Relaxed surfaces of SrZnO2 (Pnma)

Miller indices refer to the conventional cell with roughly a = 5.8 Å, b = 3.4 Å, c = 11.4 Å. A slab's termination, or an adsorbate's site, needn't be the most stable one. Unless it was free, the lattice is the bulk crystal's, which may come from another functional.

A (001) slab (8 O, 4 Sr and 4 Zn atoms), relaxed in r2SCAN+rVV10 with the first 6 atoms held:
16
Lattice="3.3259 0 0 0 5.7834 0 0 0 25.7709" pbc="T T F"
Zn 0.831 1.718 11.415
Sr 2.494 4.682 11.403
O 2.494 1.389 12.428
O 0.831 4.394 13.343
Sr 0.831 1.101 14.368
Zn 2.494 4.065 14.356
O 2.494 4.177 7.881
Zn 0.831 4.665 8.596
Sr 2.494 1.941 8.832
O 0.831 0.387 9.887
O 0.831 3.21 10.212
O 2.494 2.573 15.558
O 2.494 5.396 15.884
Sr 0.831 3.843 16.939
Zn 2.494 1.119 17.175
O 0.831 1.607 17.889

A (001) slab (16 O, 8 Sr and 8 Zn atoms), relaxed in r2SCAN+rVV10 with the first 18 atoms held:
32
Lattice="3.3259 0 0 0 5.7834 0 0 0 37.0568" pbc="T T F"
O 2.494 1.389 12.428
O 0.831 4.394 13.343
Sr 0.831 1.101 14.368
Zn 2.494 4.065 14.356
O 2.494 2.594 15.619
O 2.494 5.485 15.795
Sr 0.831 3.993 17.046
Zn 2.494 1.174 17.058
O 0.831 1.503 18.071
O 2.494 4.281 18.986
Sr 2.494 1.79 20.011
Zn 0.831 4.61 19.999
O 0.831 0.298 21.262
O 0.831 3.19 21.438
Zn 0.831 1.718 22.701
Sr 2.494 4.682 22.688
O 2.494 1.389 23.714
O 0.831 4.394 24.629
O 2.494 4.243 7.895
Zn 0.831 4.735 8.594
Sr 2.494 2.006 8.856
O 0.831 0.453 9.894
O 0.831 3.264 10.228
Sr 2.494 4.782 11.354
Zn 0.831 1.796 11.467
Zn 2.494 3.987 25.589
Sr 0.831 1.001 25.702
O 2.494 2.52 26.829
O 2.494 5.33 27.163
Sr 0.831 3.777 28.201
Zn 2.494 1.048 28.462
O 0.831 1.541 29.162
